Relaxed surfaces of CoMn5Al2Ta4 (Amm2)

Miller indices refer to the conventional cell with roughly a = 8.1 Å, b = 4.9 Å, c = 8.5 Å. A slab's termination, or an adsorbate's site, needn't be the most stable one. Unless it was free, the lattice is the bulk crystal's, which may come from another functional.

A (100) slab (4 Al, 2 Co, 10 Mn and 8 Ta atoms, net moment 8.8 μB), relaxed in r2SCAN with the first 8 atoms held:
24
Lattice="5.0067 0 0 2.5034 4.1907 0 0 0 29.5801" pbc="T T F"
Ta 2.503 1.367 12.99
Al 2.503 4.164 13.544
Ta 5.007 2.795 14.045
Mn 1.29 0.75 15.535
Mn 3.716 0.75 15.535
Co 2.503 2.77 15.535
Ta 5.007 2.795 17.025
Al 2.503 4.164 17.525
Mn 1.26 0.677 7.399
Mn 3.747 0.677 7.399
Co 2.503 2.693 7.654
Ta 5.007 2.779 8.911
Al 2.503 4.175 9.48
Ta 2.503 1.381 9.994
Mn 5.007 1.465 11.486
Mn 3.792 3.484 11.49
Mn 6.222 3.484 11.49
Ta 2.503 1.367 18.052
Mn 5.007 1.404 19.602
Mn 3.775 3.477 19.581
Mn 6.238 3.477 19.581
Ta 2.503 1.328 20.986
Ta 5.007 2.748 21.83
Al 2.503 4.126 21.847

A (010) slab (10 Al, 5 Co, 25 Mn and 20 Ta atoms, net moment 15.7 μB), relaxed in r2SCAN:
60
Lattice="8.0849 0 0 0 8.3814 0 0 0 27.3458" pbc="T T F"
Mn 4.042 4.598 7.308
Mn 0 3.612 7.352
Al 1.93 0.041 8.556
Al 6.155 0.041 8.556
Mn 4.042 6.917 8.622
Co 0 1.505 8.839
Ta 2.444 2.832 8.842
Ta 5.641 2.832 8.842
Ta 1.499 5.532 8.851
Ta 6.586 5.532 8.851
Mn 4.042 0.691 9.824
Mn 0 3.509 9.891
Mn 4.042 4.918 9.873
Mn 0 7.601 9.87
Ta 1.503 1.404 11.188
Ta 6.582 1.404 11.188
Mn 4.042 2.725 11.189
Al 1.995 4.213 11.236
Al 6.09 4.213 11.236
Co 0 5.628 11.216
Ta 2.527 7.017 11.179
Ta 5.558 7.017 11.179
Mn 4.042 0.707 12.357
Mn 0 7.664 12.365
Mn 0 3.441 12.472
Mn 4.042 4.924 12.465
Al 1.991 0.03 13.673
Al 6.094 0.03 13.673
Co 0 1.429 13.673
Ta 2.551 2.822 13.673
Ta 5.534 2.822 13.673
Ta 1.495 5.597 13.673
Ta 6.59 5.597 13.673
Mn 4.042 6.931 13.673
Mn 0 3.441 14.874
Mn 4.042 4.924 14.881
Mn 4.042 0.707 14.988
Mn 0 7.664 14.98
Al 1.995 4.213 16.11
Al 6.09 4.213 16.11
Co 0 5.628 16.129
Ta 1.503 1.404 16.158
Ta 6.582 1.404 16.158
Mn 4.042 2.725 16.157
Ta 2.527 7.017 16.167
Ta 5.558 7.017 16.167
Mn 4.042 0.691 17.522
Mn 0 3.509 17.455
Mn 4.042 4.918 17.473
Mn 0 7.601 17.476
Co 0 1.505 18.507
Ta 2.444 2.832 18.504
Ta 5.641 2.832 18.504
Ta 1.499 5.532 18.495
Ta 6.586 5.532 18.495
Mn 4.042 6.917 18.723
Al 1.93 0.041 18.789
Al 6.155 0.041 18.789
Mn 0 3.612 19.994
Mn 4.042 4.598 20.038

A (013) slab (10 Al, 5 Co, 25 Mn and 20 Ta atoms, net moment 18.3 μB), relaxed in r2SCAN with the first 16 atoms held:
60
Lattice="8.0849 0 0 0 8.6002 0 0 0 27.0885" pbc="T T F"
Mn 4.042 3.884 12.319
Co 0 5.352 12.329
Mn 0 1.05 12.413
Mn 4.042 8.177 12.404
Ta 2.544 1.808 13.544
Ta 5.54 1.808 13.544
Al 1.99 4.673 13.546
Al 6.094 4.673 13.546
Mn 0 3.168 13.596
Mn 4.042 6.132 13.574
Ta 1.49 7.526 13.571
Ta 6.595 7.526 13.571
Co 0 1.124 14.769
Mn 4.042 3.949 14.844
Mn 4.042 8.256 14.759
Mn 0 5.422 14.853
Mn 0 0.601 7.386
Mn 4.042 8.363 7.382
Co 0 5.758 7.614
Al 2.008 4.54 8.54
Al 6.077 4.54 8.54
Mn 0 3.005 8.67
Mn 4.042 6.045 8.718
Ta 2.501 1.653 8.826
Ta 5.584 1.653 8.826
Ta 1.519 7.389 8.882
Ta 6.566 7.389 8.882
Mn 4.042 3.785 9.843
Mn 4.042 8.209 9.832
Co 0 0.943 9.859
Mn 0 5.279 9.947
Mn 4.042 1.753 11.145
Ta 1.497 3.151 11.132
Ta 6.588 3.151 11.132
Ta 2.548 6.031 11.129
Ta 5.537 6.031 11.129
Al 1.991 0.3 11.157
Al 6.094 0.3 11.157
Mn 0 7.386 11.191
Al 1.989 0.454 15.937
Al 6.096 0.454 15.937
Mn 4.042 1.9 15.969
Ta 1.489 3.282 16.011
Ta 6.596 3.282 16.011
Ta 2.531 6.187 15.972
Ta 5.554 6.187 15.972
Mn 0 7.538 16.041
Mn 0 1.1 17.345
Mn 4.042 3.987 17.272
Co 0 5.542 17.278
Mn 4.042 8.333 17.253
Ta 2.568 1.925 18.25
Ta 5.517 1.925 18.25
Ta 1.56 7.695 18.262
Ta 6.525 7.695 18.262
Mn 4.042 6.311 18.369
Mn 0 3.279 18.483
Al 1.994 4.83 18.493
Al 6.091 4.83 18.493
Mn 4.042 0.027 19.72

A (001) slab (6 Al, 3 Co, 15 Mn and 12 Ta atoms, net moment 10.1 μB), relaxed in r2SCAN with the first 12 atoms held:
36
Lattice="5.0067 0 0 0 8.0849 0 0 0 26.6954" pbc="T T F"
Mn 1.29 0 11.641
Mn 3.716 0 11.641
Ta 2.503 2.544 12.258
Ta 2.503 5.54 12.258
Mn 0 4.042 12.351
Co 2.503 0 13.661
Ta 0 1.49 13.686
Ta 0 6.595 13.686
Mn 1.216 4.042 14.368
Mn 3.791 4.042 14.368
Al 2.503 1.99 15.055
Al 2.503 6.094 15.055
Mn 1.237 0 7.451
Mn 3.77 0 7.451
Mn 2.503 4.042 7.833
Ta 0 2.477 8.243
Ta 0 5.608 8.243
Co 0 0 9.503
Ta 2.503 1.503 9.531
Ta 2.503 6.582 9.531
Mn 1.286 4.042 10.088
Mn 3.721 4.042 10.088
Al 0 2 10.902
Al 0 6.085 10.902
Mn 1.219 0 15.853
Mn 3.787 0 15.853
Ta 0 2.545 16.426
Ta 0 5.54 16.426
Mn 2.503 4.042 16.554
Co 0 0 17.842
Ta 2.503 1.5 17.77
Ta 2.503 6.585 17.77
Mn 1.239 4.042 18.592
Mn 3.767 4.042 18.592
Al 0 1.847 19.21
Al 0 6.238 19.21

A (011) slab (6 Al, 3 Co, 15 Mn and 12 Ta atoms, net moment 10 μB), relaxed in r2SCAN with the first 12 atoms held:
36
Lattice="4.8815 0 0 0 8.0849 0 0 0 27.0416" pbc="T T F"
Mn 3.355 4.042 11.748
Mn 0.999 4.042 11.758
Ta 2.146 1.49 12.443
Ta 2.146 6.595 12.443
Mn 4.61 0 12.501
Mn 2.108 4.042 13.836
Ta 4.518 2.544 13.859
Ta 4.518 5.54 13.859
Co 0.841 0 14.579
Mn 3.365 0 14.584
Al 2.037 1.99 15.293
Al 2.037 6.094 15.293
Mn 1.112 4.042 7.364
Mn 3.489 4.042 7.448
Mn 2.257 0 7.971
Ta 4.691 1.456 8.338
Ta 4.691 6.629 8.338
Mn 4.641 4.042 9.488
Ta 2.193 2.499 9.602
Ta 2.193 5.586 9.602
Mn 1.046 0 10.263
Co 3.399 0 10.26
Al 4.6 1.994 11.033
Al 4.6 6.091 11.033
Mn 0.795 4.042 16.073
Mn 3.312 4.042 16.097
Ta 4.472 1.502 16.71
Ta 4.472 6.583 16.71
Mn 2.032 0 16.79
Ta 1.924 2.484 18.102
Ta 1.924 5.601 18.102
Mn 4.386 4.042 18.208
Co 3.25 0 18.742
Mn 0.81 0 18.921
Al 4.324 2.003 19.56
Al 4.324 6.082 19.56

A (111) slab (6 Al, 3 Co, 15 Mn and 12 Ta atoms, net moment 12.9 μB), relaxed in r2SCAN with the first 12 atoms held:
36
Lattice="4.8815 0 0 2.5676 9.1564 0 0 0 25.7004" pbc="T T F"
Mn 5.923 8.343 11.245
Mn 3.567 8.339 11.253
Al 4.604 1.352 11.543
Co 3.408 3.445 11.847
Mn 1.051 3.443 11.852
Ta 2.204 6.03 12.406
Ta 2.146 1.115 13.057
Mn 4.675 7.363 13.089
Al 4.604 4.867 13.412
Mn 4.61 2.403 13.808
Ta 7.085 8.675 13.812
Ta 2.146 3.746 14.455
Mn 3.627 1.196 7.345
Mn 1.224 1.032 7.426
Al 2.188 3.335 7.699
Mn 3.591 5.468 7.921
Co 5.908 5.453 8.242
Ta 4.819 8.025 8.761
Ta 4.703 3.117 9.234
Mn 4.62 0.214 9.253
Al 2.329 6.894 9.645
Mn 2.3 4.403 9.983
Ta 2.201 1.545 10.051
Ta 4.72 5.751 10.677
Mn 3.366 6.325 15.039
Mn 5.896 6.313 15.024
Al 4.615 8.507 15.312
Co 0.858 1.436 15.632
Mn 3.32 1.446 15.63
Ta 4.517 4.024 16.156
Ta 7.055 8.191 16.712
Mn 2.133 5.403 17.073
Al 2.06 2.908 17.289
Ta 4.564 6.673 17.363
Mn 2.032 0.284 17.758
Ta 4.499 1.644 17.762

A (110) slab (10 Al, 5 Co, 25 Mn and 20 Ta atoms, net moment 18.3 μB), relaxed in r2SCAN with the first 18 atoms held:
60
Lattice="8.3814 0 0 0 9.5096 0 0 0 25.5416" pbc="T T F"
Ta 5.586 3.903 10.922
Ta 7.014 8.664 10.918
Co 1.42 2.636 11.707
Mn 2.731 7.391 11.707
Ta 5.586 1.369 12.491
Ta 7.014 6.117 12.495
Mn 3.441 3.275 12.738
Mn 0.713 8.031 12.741
Al 0.027 0.944 12.755
Mn 7.632 3.315 12.804
Al 4.218 5.646 12.787
Mn 4.904 8.069 12.801
Ta 2.824 0.473 13.046
Ta 1.395 5.221 13.051
Co 5.611 3.954 13.835
Mn 6.922 8.709 13.835
Ta 1.395 2.687 14.619
Ta 2.824 7.435 14.624
Co 1.497 0.016 7.659
Mn 0.999 5.186 8.347
Mn 4.679 5.523 8.309
Al 0.015 7.731 8.334
Mn 3.58 0.6 8.392
Mn 7.7 0.658 8.435
Al 4.114 3.088 8.46
Ta 6.92 3.291 8.535
Ta 5.594 8.273 8.488
Ta 1.361 2.473 8.948
Ta 2.825 7.487 8.904
Mn 6.908 6.023 9.434
Co 5.629 1.341 9.557
Ta 1.401 0.043 10.387
Ta 2.822 4.805 10.403
Mn 7.651 1.939 10.616
Mn 3.463 2.03 10.65
Mn 4.915 6.705 10.579
Mn 0.695 6.752 10.603
Al 0.023 4.335 10.656
Al 4.211 9.17 10.673
Al 4.199 2.229 14.833
Mn 3.436 4.645 14.941
Mn 7.646 4.579 14.926
Al 0.018 6.945 14.893
Mn 4.892 9.327 14.898
Mn 0.738 9.385 14.937
Ta 7.012 1.792 15.127
Ta 5.589 6.556 15.162
Mn 2.761 0.499 16.049
Co 1.433 5.321 16.064
Ta 5.566 3.916 16.556
Ta 7.081 8.829 16.6
Ta 2.814 3.218 17.018
Mn 0.654 1.156 17.111
Mn 4.965 1.274 17.065
Al 0.034 3.624 17.135
Ta 1.457 7.833 17.062
Al 4.308 8.268 17.137
Mn 3.609 5.857 17.163
Mn 7.537 6.11 17.19
Mn 6.928 1.825 18.335

A (102) slab (6 Al, 3 Co, 15 Mn and 12 Ta atoms, net moment 11.2 μB), relaxed in r2SCAN with the first 12 atoms held:
36
Lattice="5.0067 0 0 2.5034 9.1064 0 0 0 25.4925" pbc="T T F"
Ta 5.007 6.466 11.171
Ta 2.503 2.227 11.759
Co 2.503 5.132 11.834
Al 2.503 7.54 12.155
Mn 5.007 0.94 12.53
Ta 5.007 3.821 12.542
Ta 5.007 8.674 13.138
Mn 3.794 6.13 13.761
Mn 6.22 6.13 13.761
Al 2.503 4.006 13.987
Mn 1.216 1.868 14.322
Mn 3.791 1.868 14.322
Ta 2.503 4.349 7.861
Ta 5.007 0.415 8.23
Co 5.007 3.093 8.158
Al 5.007 5.622 8.321
Mn 5.007 8.152 8.545
Ta 2.503 1.842 8.932
Ta 2.503 6.745 9.415
Mn 1.28 4.21 10.035
Mn 3.727 4.21 10.035
Al 5.007 2.094 10.335
Mn 3.785 9.028 10.553
Mn 6.229 9.028 10.553
Ta 2.503 8.389 14.877
Ta 5.007 4.195 15.454
Co 5.007 7.047 15.562
Al 2.503 0.375 15.85
Mn 2.503 2.871 16.241
Ta 2.503 5.719 16.337
Ta 5.007 1.505 16.701
Mn 3.721 8.018 17.451
Mn 6.292 8.018 17.451
Al 5.007 5.856 17.792
Mn 1.217 3.66 18.035
Mn 3.789 3.66 18.035

A (120) slab (10 Al, 5 Co, 25 Mn and 20 Ta atoms, net moment 14.5 μB), relaxed in r2SCAN with the first 21 atoms held:
60
Lattice="8.3814 0 0 -4.1907 8.4636 0 0 0 26.8199" pbc="T T F"
Ta 1.395 0.798 11.441
Al 4.218 0.32 11.589
Ta 2.824 8.254 11.753
Mn -0.75 2.58 12.159
Mn 3.441 2.603 12.233
Mn -1.459 6.823 12.196
Ta 2.824 5.392 12.639
Al 0.027 4.863 12.803
Ta 5.586 4.385 12.951
Co 1.42 2.962 13.392
Mn -3.477 7.183 13.358
Mn 0.713 7.204 13.425
Ta 5.586 1.539 13.832
Al 0.027 1.06 13.98
Ta 2.824 0.531 14.144
Mn -0.75 3.343 14.624
Mn 3.441 3.321 14.55
Mn 2.731 7.564 14.587
Ta -1.367 6.133 15.03
Al 4.218 5.604 15.194
Ta 1.395 5.125 15.342
Mn 3.62 0.91 7.382
Al -0.03 3.349 7.961
Ta 2.76 3.603 8.119
Mn 5.199 5.534 8.366
Mn 0.428 5.851 8.357
Ta 5.549 2.762 8.453
Co 1.501 1.499 8.737
Al 4.216 8.054 8.987
Ta 5.549 0.07 9.214
Ta -1.411 7.642 9.477
Mn 2.732 6.067 9.617
Mn -0.721 1.836 9.786
Mn 3.49 1.843 9.787
Ta -1.378 4.624 10.282
Al 4.204 4.147 10.444
Ta 1.383 3.68 10.566
Mn 0.737 6.429 10.894
Mn 4.882 6.494 10.949
Co 5.623 2.223 11.042
Co 5.627 3.698 15.756
Mn 0.693 7.892 15.798
Mn -3.457 7.949 15.856
Ta 1.379 2.251 16.227
Al 4.204 1.793 16.31
Ta 6.997 1.267 16.518
Mn -0.736 4.069 17.012
Mn 3.497 4.098 17.008
Mn -1.439 8.292 17.077
Ta 2.801 6.805 17.371
Ta -2.826 5.827 17.568
Al 0.035 6.312 17.745
Co 1.521 4.417 18.057
Mn 4.952 0.337 18.247
Mn 0.625 0.139 18.311
Ta 5.576 3.042 18.407
Ta 2.84 2.282 18.663
Al 0.046 2.613 18.879
Mn 3.661 4.981 19.42
Mn 6.91 0.59 19.612

A (311) slab (10 Al, 5 Co, 25 Mn and 20 Ta atoms, net moment 17.3 μB), relaxed in r2SCAN with the first 24 atoms held:
60
Lattice="4.8815 0 0 2.8213 15.2197 0 0 0 25.7224" pbc="T T F"
Mn 2.615 11.33 10.99
Al 5.112 14.827 11.22
Mn 4.863 3.031 11.423
Ta 2.457 6.873 12.017
Mn 3.821 9.45 12.169
Mn 6.176 9.458 12.164
Al 4.858 5.364 12.309
Ta 5.025 12.106 12.272
Ta 2.653 13.867 12.413
Co 1.094 1.27 12.526
Mn 3.619 1.266 12.529
Ta 2.4 3.872 12.654
Mn 4.929 7.688 13.274
Al 2.544 11.186 13.503
Mn 5.117 14.609 13.706
Ta 4.771 3.232 14.3
Mn 3.609 5.816 14.448
Mn 1.253 5.808 14.453
Al 2.291 1.722 14.592
Ta 2.457 8.465 14.555
Ta 4.967 10.225 14.696
Mn 3.873 12.844 14.812
Co 6.23 12.848 14.81
Ta 4.714 0.23 14.937
Mn 1.237 1.521 7.512
Mn 3.675 1.498 7.531
Al 5.057 12.468 7.624
Ta 2.644 14.081 7.721
Mn 3.937 8.686 7.882
Ta 2.426 4.282 8.015
Co 6.327 8.555 8.021
Ta 4.958 5.969 8.072
Ta 2.572 11.141 8.275
Mn 5.13 14.912 8.627
Al 4.854 3.267 8.915
Mn 2.564 6.691 8.99
Ta 5.016 10.52 9.781
Mn 3.866 13.076 9.866
Mn 6.312 13.058 9.885
Ta 4.764 0.511 10.034
Ta 2.405 2.274 10.13
Al 2.551 8.978 10.056
Mn 1.308 4.924 10.249
Co 3.675 4.925 10.276
Ta 4.968 7.51 10.403
Mn 2.378 4.048 15.568
Al 4.875 7.552 15.785
Mn 2.531 10.947 16
Ta 5.017 14.736 16.44
Ta 4.803 4.846 16.711
Mn 1.095 2.218 16.807
Mn 3.565 2.207 16.782
Ta 2.422 6.648 16.852
Ta 4.916 11.737 16.995
Al 2.521 13.241 16.988
Co 3.728 9.203 17.078
Mn 6.167 9.178 17.273
Mn 4.665 0.314 17.968
Al 2.368 4.242 18.09
Mn 4.764 7.103 18.375

A (211) slab (8 Al, 4 Co, 20 Mn and 16 Ta atoms, net moment 16.3 μB), relaxed in r2SCAN with the first 19 atoms held:
48
Lattice="4.8815 0 0 0.2537 11.801 0 0 0 26.2716" pbc="T T F"
Mn 2.296 1.321 10.911
Al 2.291 3.782 11.329
Al 4.858 9.724 11.374
Mn 2.362 6.249 11.825
Ta 4.714 2.384 11.956
Mn 1.305 11.605 12.337
Co 3.662 11.608 12.334
Ta 2.4 9.013 12.73
Ta 4.771 7.258 12.932
Mn 1.041 4.639 13.339
Mn 3.567 4.632 13.346
Ta 2.204 2.075 13.694
Mn 4.863 9.991 13.855
Al 4.604 0.651 14.273
Al 2.291 6.593 14.318
Mn 4.675 3.118 14.77
Ta 2.4 11.054 14.9
Co 1.094 8.477 15.279
Mn 3.619 8.474 15.282
Mn 1.429 10.82 7.423
Mn 3.829 10.932 7.419
Mn 0.124 4.405 7.813
Ta 2.46 8.346 8.103
Al 4.883 6.888 8.254
Al 2.205 1.127 8.375
Mn 4.88 9.351 8.835
Ta 2.41 5.528 9.092
Mn 3.668 2.931 9.429
Co 1.132 3.004 9.447
Ta 4.721 0.341 9.759
Ta 2.447 10.411 10.066
Mn 1.211 7.737 10.411
Mn 3.642 7.739 10.39
Ta 4.783 5.201 10.745
Ta 4.731 5.853 15.616
Ta 2.243 4.122 15.878
Mn 1.031 1.499 16.251
Mn 3.382 1.499 16.27
Ta 4.771 10.751 16.586
Mn 2.26 6.88 16.82
Al 4.684 3.453 17.267
Al 2.288 9.349 17.303
Ta 4.696 7.858 17.563
Mn 2.384 11.793 17.906
Co 3.354 5.29 18.034
Ta 2.26 2.769 18.363
Mn 0.959 5.402 18.397
Ta 4.528 1.04 18.523

A (113) slab (10 Al, 5 Co, 25 Mn and 20 Ta atoms, net moment 17.5 μB), relaxed in r2SCAN with the first 24 atoms held:
60
Lattice="8.6002 0 0 4.3721 8.445 0 0 0 26.1782" pbc="T T F"
Mn 2.612 1.754 10.987
Co 3.392 5.984 10.963
Mn 7.695 5.96 11.043
Ta 6.936 3.197 11.39
Al 4.071 3.727 11.553
Ta 9.818 4.199 11.721
Mn 9.089 1.412 12.121
Mn 4.795 1.387 12.203
Mn 5.576 5.618 12.175
Ta 9.818 7.052 12.582
Al 4.071 7.538 12.703
Ta 6.936 8.069 12.86
Mn 6.841 1.05 13.322
Co 7.62 5.279 13.299
Mn 3.323 5.255 13.379
Ta 2.564 2.493 13.726
Al 8.299 3.022 13.888
Ta 5.446 3.494 14.057
Mn 0.423 0.683 14.538
Mn 4.716 0.707 14.457
Mn 9.804 4.913 14.511
Ta 5.446 6.347 14.918
Al 8.299 6.833 15.038
Ta 11.164 7.364 15.196
Mn 9.558 2.788 7.302
Mn 4.578 2.998 7.362
Mn 5.886 6.905 7.459
Al 8.398 0.434 7.87
Ta 5.48 0.058 8.114
Ta 2.757 0.998 8.373
Mn 6.926 2.435 8.577
Mn 3.516 6.51 8.571
Co 7.913 6.84 8.676
Al 8.408 4.472 9.092
Ta 2.711 3.904 9.21
Ta 5.588 4.871 9.449
Mn 4.805 2.134 9.725
Mn 9.125 2.081 9.8
Mn 9.956 6.327 9.881
Ta 5.577 7.737 10.26
Ta 6.914 0.307 10.52
Al 8.45 8.258 10.465
Mn 2.475 0.341 15.641
Co 3.241 4.597 15.655
Mn 7.555 4.561 15.69
Ta 6.792 1.774 16.067
Al 3.933 2.327 16.171
Ta 9.694 2.76 16.348
Mn 0.378 0 16.888
Mn 5.438 4.189 16.876
Mn 8.986 8.386 16.995
Ta 9.653 5.646 17.082
Ta 6.844 6.593 17.371
Al 3.984 6.119 17.47
Co 7.595 3.917 17.869
Mn 3.015 3.725 18.129
Mn 11.036 8.095 18.131
Ta 2.575 1.009 18.18
Ta 5.409 2.197 18.455
Al 8.302 1.731 18.611

A (101) slab (8 Al, 4 Co, 20 Mn and 16 Ta atoms, net moment 12.6 μB), relaxed in r2SCAN with the first 19 atoms held:
48
Lattice="5.0067 0 0 0 11.6453 0 0 0 26.1207" pbc="T T F"
Mn 2.503 1.26 10.852
Al 0 4.631 11.253
Al 2.503 10.411 11.297
Co 2.503 8.026 11.762
Ta 0 0.154 11.866
Mn 1.287 2.712 12.253
Mn 3.72 2.712 12.253
Ta 2.503 5.25 12.619
Ta 0 7.01 12.852
Mn 1.213 9.588 13.269
Mn 3.794 9.588 13.269
Ta 2.503 0.449 13.617
Mn 0 4.276 13.762
Al 0 1.782 14.206
Al 2.503 7.647 14.162
Co 0 11.042 14.672
Ta 2.503 3.17 14.776
Mn 1.216 5.728 15.163
Mn 3.791 5.728 15.163
Mn 1.271 3.629 7.477
Mn 3.736 3.629 7.477
Mn 0 9.89 7.729
Ta 2.503 6.009 8.128
Al 2.503 1.544 8.251
Al 0 7.411 8.279
Co 0 5.046 8.873
Ta 2.503 8.742 9.056
Mn 1.229 11.266 9.352
Mn 3.777 11.266 9.352
Ta 0 2.225 9.676
Ta 2.503 3.952 10.029
Mn 1.279 6.586 10.365
Mn 3.727 6.586 10.365
Ta 0 9.064 10.746
Ta 0 8.3 15.514
Ta 2.503 10.052 15.764
Mn 1.283 0.957 16.146
Mn 3.724 0.957 16.146
Ta 0 3.495 16.445
Mn 2.503 7.295 16.732
Al 0 10.677 17.113
Al 2.503 4.754 17.229
Ta 0 6.231 17.403
Co 2.503 2.363 17.564
Mn 1.273 8.778 18.193
Mn 3.734 8.778 18.193
Ta 2.503 11.391 18.218
Ta 0 1.437 18.348
